Relaxed surfaces of Bi2SO5 (P1)

Miller indices refer to the conventional cell with roughly a = 4.2 Å, b = 4.3 Å, c = 7.2 Å, alpha = 106.4°, beta = 99.8°, gamma = 90.8°. A slab's termination, or an adsorbate's site, needn't be the most stable one. Unless it was free, the lattice is the bulk crystal's, which may come from another functional.

A (10-1) slab (6 Bi, 15 O and 3 S atoms), relaxed in r2SCAN with the first 14 atoms held:
24
Lattice="4.244 0 0 -2.0026 7.1965 0 0 0 25.1114" pbc="T T F"
O -0.793 2.984 6.15
S 1.943 3.169 6.082
O 1.557 1.868 6.97
O 1.626 4.31 7.025
O 1.762 7.101 7.432
Bi -0.176 6.17 7.717
Bi -0.311 1.847 8.182
O 1.572 0.519 9.208
O -1.278 4.887 9.784
S 1.471 4.92 9.891
O 1.08 3.461 10.258
O 3.589 1.501 11.018
O 1.156 5.672 11.181
Bi 1.694 0.467 11.341
Bi -0.403 3.349 12.065
O 1.418 2.399 12.822
O -1.391 6.432 13.892
O 0.879 5.05 13.989
S 1.367 6.54 14.064
O -0.711 2.854 14.627
Bi 1.523 1.941 14.963
O 1.115 6.87 15.537
Bi -0.379 4.658 15.785
O 1.386 3.611 16.308

A (10-1) slab (6 Bi, 15 O and 3 S atoms), relaxed in r2SCAN with the first 11 atoms held:
24
Lattice="4.244 0 0 -2.0026 7.1965 0 0 0 25.1114" pbc="T T F"
O 1.414 3.533 6.278
Bi -0.348 4.59 6.799
O 1.148 6.795 7.05
Bi 1.558 1.872 7.631
O -0.686 2.792 7.964
S 1.408 6.467 8.524
O 0.92 4.974 8.597
O -1.349 6.352 8.685
O 1.423 2.306 9.784
Bi -0.329 3.345 10.513
Bi 1.694 0.467 11.271
O 3.613 1.498 11.436
O 1.355 5.84 11.53
O 1.243 3.552 12.259
S 1.478 4.993 12.789
O -1.267 4.985 13.115
O 1.569 0.627 13.387
Bi -0.351 2.017 14.349
Bi -0.566 6.314 14.975
O 3.804 0.137 15.225
O 1.659 2.3 15.402
O 1.846 4.721 15.893
O -0.642 3.129 16.387
S 2.096 3.373 16.529

A (10-1) slab with CO added as an adsorbate (12 Bi, 1 C, 31 O and 6 S atoms), relaxed in r2SCAN with the first 28 atoms held:
50
Lattice="2.2414 7.1965 0 -8.4879 0 0 0 0 25.1114" pbc="T T F"
O -5.037 2.984 6.15
O -0.793 2.984 6.15
S -6.545 3.169 6.082
S -2.301 3.169 6.082
O -6.931 1.868 6.97
O -2.687 1.868 6.97
O -6.862 4.31 7.025
O -2.618 4.31 7.025
O -2.482 7.101 7.432
O 1.762 7.101 7.432
Bi -4.42 6.17 7.717
Bi -0.176 6.17 7.717
Bi -4.555 1.847 8.182
Bi -0.311 1.847 8.182
O -6.916 0.519 9.208
O -2.672 0.519 9.208
O -5.521 4.887 9.784
O -1.278 4.887 9.784
S -2.773 4.92 9.891
S 1.471 4.92 9.891
O -7.408 3.461 10.258
O -3.164 3.461 10.258
O -4.899 1.501 11.018
O -0.655 1.501 11.018
O -3.088 5.672 11.181
O 1.156 5.672 11.181
Bi -6.794 0.467 11.341
Bi -2.55 0.467 11.341
Bi -0.418 3.344 12.048
Bi -4.623 3.348 12.083
O -7.112 2.38 12.834
O -2.78 2.425 12.863
O -1.426 6.81 13.729
O -5.628 6.228 13.815
S -2.916 6.702 13.879
S 1.377 6.458 14.006
O -3.179 5.18 14.063
O 0.868 5.04 14.399
O -5.028 3.015 14.601
O -0.762 2.995 14.803
Bi -2.7 1.949 15.012
Bi -7.014 2.032 14.982
O -5.489 0.071 15.275
O -0.998 0.081 15.294
Bi -4.66 4.76 15.781
Bi -0.878 4.827 15.951
O -2.893 3.693 16.378
O -6.597 3.464 16.775
C 0.935 4.199 17.336
O 1.105 4.861 18.332

A (10-1) slab with CO added as an adsorbate (12 Bi, 1 C, 31 O and 6 S atoms), relaxed in r2SCAN with the first 22 atoms held:
50
Lattice="2.2414 7.1965 0 -8.4879 0 0 0 0 25.1114" pbc="T T F"
O -7.074 3.533 6.278
O -2.83 3.533 6.278
Bi -4.592 4.59 6.799
Bi -0.348 4.59 6.799
O -3.096 6.795 7.05
O 1.148 6.795 7.05
Bi -6.93 1.872 7.631
Bi -2.686 1.872 7.631
O -4.93 2.792 7.964
O -0.686 2.792 7.964
S -2.836 6.467 8.524
S 1.408 6.467 8.524
O -3.324 4.974 8.597
O 0.92 4.974 8.597
O -5.593 6.352 8.685
O -1.349 6.352 8.685
O -7.065 2.306 9.784
O -2.821 2.306 9.784
Bi -4.573 3.345 10.513
Bi -0.329 3.345 10.513
Bi -6.794 0.467 11.271
Bi -2.55 0.467 11.271
O -4.874 1.499 11.439
O -0.631 1.497 11.439
O -2.886 5.843 11.534
O 1.351 5.839 11.532
O -7.256 3.546 12.253
O -2.992 3.552 12.256
S -2.762 4.991 12.79
S 1.483 4.985 12.787
O -5.511 4.964 13.103
O -1.262 4.986 13.116
O -6.917 0.64 13.388
O -2.679 0.632 13.387
Bi -4.586 2.016 14.339
Bi -0.334 2.008 14.335
Bi -4.785 6.308 14.992
Bi -0.557 6.314 14.968
O -4.682 0.137 15.225
O -0.43 0.135 15.216
O -6.816 2.329 15.388
O -2.58 2.301 15.399
O -6.64 4.742 15.942
O -2.359 4.714 15.914
O -4.874 3.145 16.384
O -0.631 3.086 16.407
S -6.38 3.377 16.534
S -2.133 3.354 16.536
C -7.197 0.028 17.858
O -7.52 0.43 18.856

A (10-1) slab with CO added as an adsorbate (12 Bi, 1 C, 31 O and 6 S atoms), relaxed in r2SCAN with the first 28 atoms held:
50
Lattice="2.2414 7.1965 0 -8.4879 0 0 0 0 25.1114" pbc="T T F"
O -5.037 2.984 6.15
O -0.793 2.984 6.15
S -6.545 3.169 6.082
S -2.301 3.169 6.082
O -6.931 1.868 6.97
O -2.687 1.868 6.97
O -6.862 4.31 7.025
O -2.618 4.31 7.025
O -2.482 7.101 7.432
O 1.762 7.101 7.432
Bi -4.42 6.17 7.717
Bi -0.176 6.17 7.717
Bi -4.555 1.847 8.182
Bi -0.311 1.847 8.182
O -6.916 0.519 9.208
O -2.672 0.519 9.208
O -5.521 4.887 9.784
O -1.278 4.887 9.784
S -2.773 4.92 9.891
S 1.471 4.92 9.891
O -7.408 3.461 10.258
O -3.164 3.461 10.258
O -4.899 1.501 11.018
O -0.655 1.501 11.018
O -3.088 5.672 11.181
O 1.156 5.672 11.181
Bi -6.794 0.467 11.341
Bi -2.55 0.467 11.341
Bi -0.399 3.346 12.072
Bi -4.654 3.351 12.06
O -7.067 2.398 12.83
O -2.823 2.408 12.817
O -1.385 6.181 13.888
O -5.657 6.661 13.891
O -3.507 5.044 13.955
O 1.012 5.076 14.028
S -2.853 6.465 14.055
S 1.345 6.606 14.081
O -4.958 2.838 14.623
O -0.702 2.862 14.636
Bi -6.961 1.915 14.965
Bi -2.73 1.971 14.963
O -3.076 6.82 15.524
O 1.08 6.914 15.56
Bi -4.69 4.64 15.788
Bi -0.338 4.673 15.788
O -7.062 3.597 16.313
O -2.895 3.635 16.306
C -2.212 5.946 18.458
O -3.289 6.069 18.768

A (10-1) slab with CO added as an adsorbate (12 Bi, 1 C, 31 O and 6 S atoms), relaxed in r2SCAN with the first 22 atoms held:
50
Lattice="2.2414 7.1965 0 -8.4879 0 0 0 0 25.1114" pbc="T T F"
O -7.074 3.533 6.278
O -2.83 3.533 6.278
Bi -4.592 4.59 6.799
Bi -0.348 4.59 6.799
O -3.096 6.795 7.05
O 1.148 6.795 7.05
Bi -6.93 1.872 7.631
Bi -2.686 1.872 7.631
O -4.93 2.792 7.964
O -0.686 2.792 7.964
S -2.836 6.467 8.524
S 1.408 6.467 8.524
O -3.324 4.974 8.597
O 0.92 4.974 8.597
O -5.593 6.352 8.685
O -1.349 6.352 8.685
O -7.065 2.306 9.784
O -2.821 2.306 9.784
Bi -4.573 3.345 10.513
Bi -0.329 3.345 10.513
Bi -6.794 0.467 11.271
Bi -2.55 0.467 11.271
O -4.822 1.458 11.442
O -0.651 1.518 11.462
O -3.17 5.755 11.482
O 1.558 5.88 11.64
O -7.263 3.563 12.246
O -2.96 3.522 12.256
S -2.798 4.98 12.76
S 1.474 4.972 12.849
O -1.283 5.189 12.873
O -5.556 4.819 13.348
O -2.485 0.686 13.387
O -6.936 0.757 13.358
Bi -5.13 1.807 14.236
Bi -0.513 1.786 14.203
Bi -0.558 6.338 14.966
O 1.787 7.117 15.103
O -4.738 0.016 15.199
Bi -5.018 5.842 15.32
O -6.924 2.255 15.556
O -1.623 4.161 15.582
O -3.973 3.494 15.693
O -2.173 1.853 15.913
O -6.789 4.736 16.103
S -2.583 3.272 16.364
S -6.894 3.3 16.814
O -4.475 5.399 18.188
C -4.443 4.433 18.844
O -4.398 3.513 19.541

A (10-1) slab (12 Bi, 30 O and 6 S atoms), relaxed in r2SCAN with the first 28 atoms held:
48
Lattice="2.2414 7.1965 0 -8.4879 0 0 0 0 25.1114" pbc="T T F"
O -5.037 2.984 6.15
O -0.793 2.984 6.15
S -6.545 3.169 6.082
S -2.301 3.169 6.082
O -6.931 1.868 6.97
O -2.687 1.868 6.97
O -6.862 4.31 7.025
O -2.618 4.31 7.025
O -2.482 7.101 7.432
O 1.762 7.101 7.432
Bi -4.42 6.17 7.717
Bi -0.176 6.17 7.717
Bi -4.555 1.847 8.182
Bi -0.311 1.847 8.182
O -6.916 0.519 9.208
O -2.672 0.519 9.208
O -5.521 4.887 9.784
O -1.278 4.887 9.784
S -2.773 4.92 9.891
S 1.471 4.92 9.891
O -7.408 3.461 10.258
O -3.164 3.461 10.258
O -4.899 1.501 11.018
O -0.655 1.501 11.018
O -3.088 5.672 11.181
O 1.156 5.672 11.181
Bi -6.794 0.467 11.341
Bi -2.55 0.467 11.341
Bi -4.681 3.326 12.064
Bi -0.425 3.344 12.095
O -2.801 2.417 12.83
O -6.973 2.469 12.79
O -4.636 0.338 13.69
O -1.963 5.11 13.869
S -3.054 6.202 13.968
O 0.454 6.31 14.033
O -5.865 5.202 14.181
S 1.9 6.578 14.362
O -0.585 2.804 14.524
O -4.839 2.838 14.816
Bi -2.876 1.833 14.914
Bi -7.005 1.926 14.917
O -3.385 6.234 15.47
Bi -0.848 4.552 15.749
O 2.007 6.794 15.864
Bi -5.071 4.531 16.138
O -2.651 3.514 16.243
O -7.101 3.606 16.21

A (10-1) slab (12 Bi, 30 O and 6 S atoms), relaxed in HSE06+D4 with the first 28 atoms held:
48
Lattice="2.2414 7.1965 0 -8.4879 0 0 0 0 25.1114" pbc="T T F"
O -5.037 2.984 6.15
O -0.793 2.984 6.15
S -6.545 3.169 6.082
S -2.301 3.169 6.082
O -6.931 1.868 6.97
O -2.687 1.868 6.97
O -6.862 4.31 7.025
O -2.618 4.31 7.025
O -2.482 7.101 7.432
O 1.762 7.101 7.432
Bi -4.42 6.17 7.717
Bi -0.176 6.17 7.717
Bi -4.555 1.847 8.182
Bi -0.311 1.847 8.182
O -6.916 0.519 9.208
O -2.672 0.519 9.208
O -5.521 4.887 9.784
O -1.278 4.887 9.784
S -2.773 4.92 9.891
S 1.471 4.92 9.891
O -7.408 3.461 10.258
O -3.164 3.461 10.258
O -4.899 1.501 11.018
O -0.655 1.501 11.018
O -3.088 5.672 11.181
O 1.156 5.672 11.181
Bi -6.794 0.467 11.341
Bi -2.55 0.467 11.341
Bi -4.637 3.342 12.028
Bi -0.393 3.342 12.028
O -7.08 2.396 12.792
O -2.836 2.396 12.792
O -5.669 6.442 13.811
O -1.425 6.442 13.811
O -3.387 5.056 13.927
O 0.857 5.056 13.927
S -2.9 6.536 14.001
S 1.344 6.536 14.001
O -4.964 2.843 14.578
O -0.72 2.843 14.578
Bi -6.962 1.941 14.906
Bi -2.718 1.941 14.906
O -3.139 6.861 15.467
O 1.105 6.861 15.467
Bi -4.618 4.643 15.704
Bi -0.374 4.643 15.704
O -7.116 3.606 16.228
O -2.872 3.606 16.228

A (10-1) slab with CO added as an adsorbate (12 Bi, 1 C, 31 O and 6 S atoms), relaxed in HSE06+D4 with the first 28 atoms held:
50
Lattice="2.2414 7.1965 0 -8.4879 0 0 0 0 25.1114" pbc="T T F"
O -5.037 2.984 6.15
O -0.793 2.984 6.15
S -6.545 3.169 6.082
S -2.301 3.169 6.082
O -6.931 1.868 6.97
O -2.687 1.868 6.97
O -6.862 4.31 7.025
O -2.618 4.31 7.025
O -2.482 7.101 7.432
O 1.762 7.101 7.432
Bi -4.42 6.17 7.717
Bi -0.176 6.17 7.717
Bi -4.555 1.847 8.182
Bi -0.311 1.847 8.182
O -6.916 0.519 9.208
O -2.672 0.519 9.208
O -5.521 4.887 9.784
O -1.278 4.887 9.784
S -2.773 4.92 9.891
S 1.471 4.92 9.891
O -7.408 3.461 10.258
O -3.164 3.461 10.258
O -4.899 1.501 11.018
O -0.655 1.501 11.018
O -3.088 5.672 11.181
O 1.156 5.672 11.181
Bi -6.794 0.467 11.341
Bi -2.55 0.467 11.341
Bi -4.609 3.34 12.049
Bi -0.401 3.336 12.017
O -7.132 2.359 12.817
O -2.795 2.424 12.842
O -5.657 6.239 13.745
O -1.465 6.81 13.661
S -2.944 6.699 13.804
S 1.356 6.464 13.928
O -3.214 5.192 13.995
O 0.837 5.053 14.291
O -5.049 3.014 14.558
O -0.769 2.989 14.76
Bi -7.006 2.038 14.944
Bi -2.692 1.964 14.968
O -5.522 0.079 15.184
O -1.028 0.064 15.215
Bi -4.666 4.761 15.699
Bi -0.878 4.842 15.839
O -2.904 3.713 16.285
O -6.628 3.507 16.703
C 0.898 4.231 17.242
O 1.02 4.852 18.265

A (10-1) slab with H added as an adsorbate (12 Bi, 1 H, 30 O and 6 S atoms), relaxed in r2SCAN with the first 28 atoms held:
49
Lattice="2.2414 7.1965 0 -8.4879 0 0 0 0 25.1114" pbc="T T F"
O -5.037 2.984 6.15
O -0.793 2.984 6.15
S -6.545 3.169 6.082
S -2.301 3.169 6.082
O -6.931 1.868 6.97
O -2.687 1.868 6.97
O -6.862 4.31 7.025
O -2.618 4.31 7.025
O -2.482 7.101 7.432
O 1.762 7.101 7.432
Bi -4.42 6.17 7.717
Bi -0.176 6.17 7.717
Bi -4.555 1.847 8.182
Bi -0.311 1.847 8.182
O -6.916 0.519 9.208
O -2.672 0.519 9.208
O -5.521 4.887 9.784
O -1.278 4.887 9.784
S -2.773 4.92 9.891
S 1.471 4.92 9.891
O -7.408 3.461 10.258
O -3.164 3.461 10.258
O -4.899 1.501 11.018
O -0.655 1.501 11.018
O -3.088 5.672 11.181
O 1.156 5.672 11.181
Bi -6.794 0.467 11.341
Bi -2.55 0.467 11.341
Bi -4.684 3.377 12.04
Bi -0.393 3.342 12.093
O -7.013 2.409 12.825
O -2.854 2.44 12.844
O -5.821 7.041 13.729
O -3.809 5.09 13.87
O -1.484 5.751 13.915
S -2.933 6.312 14.026
S 1.277 6.702 14.248
O 1.196 5.159 14.333
O -0.612 2.892 14.606
O -5.015 2.788 14.826
Bi -7.103 1.796 14.903
Bi -2.888 1.961 14.949
O -3.068 6.72 15.492
O 1.261 7.166 15.698
Bi -0.732 4.686 15.779
Bi -4.905 4.582 16.039
O -2.74 3.731 16.111
O -7.137 3.535 16.616
H -7.107 3.17 17.508

A (10-1) slab with H added as an adsorbate (12 Bi, 1 H, 30 O and 6 S atoms, net moment 1 μB), relaxed in r2SCAN with the first 28 atoms held:
49
Lattice="2.2414 7.1965 0 -8.4879 0 0 0 0 25.1114" pbc="T T F"
O -5.037 2.984 6.15
O -0.793 2.984 6.15
S -6.545 3.169 6.082
S -2.301 3.169 6.082
O -6.931 1.868 6.97
O -2.687 1.868 6.97
O -6.862 4.31 7.025
O -2.618 4.31 7.025
O -2.482 7.101 7.432
O 1.762 7.101 7.432
Bi -4.42 6.17 7.717
Bi -0.176 6.17 7.717
Bi -4.555 1.847 8.182
Bi -0.311 1.847 8.182
O -6.916 0.519 9.208
O -2.672 0.519 9.208
O -5.521 4.887 9.784
O -1.278 4.887 9.784
S -2.773 4.92 9.891
S 1.471 4.92 9.891
O -7.408 3.461 10.258
O -3.164 3.461 10.258
O -4.899 1.501 11.018
O -0.655 1.501 11.018
O -3.088 5.672 11.181
O 1.156 5.672 11.181
Bi -6.794 0.467 11.341
Bi -2.55 0.467 11.341
Bi -4.679 3.384 12.039
Bi -0.387 3.343 12.089
O -7.018 2.398 12.845
O -2.87 2.436 12.842
O -5.799 7.009 13.766
O -3.779 5.065 13.889
O -1.491 5.842 13.859
S -2.975 6.332 13.936
S 1.263 6.7 14.171
O 1.141 5.16 14.264
O -0.662 2.913 14.594
Bi -7.086 1.802 14.924
O -5.043 2.796 14.882
Bi -2.861 1.991 14.953
O -3.095 6.897 15.351
O 1.13 7.164 15.62
Bi -0.736 4.746 15.708
O -2.728 3.769 16.132
Bi -4.889 4.475 16.233
O -7.224 3.577 16.609
H -7.253 3.216 17.502
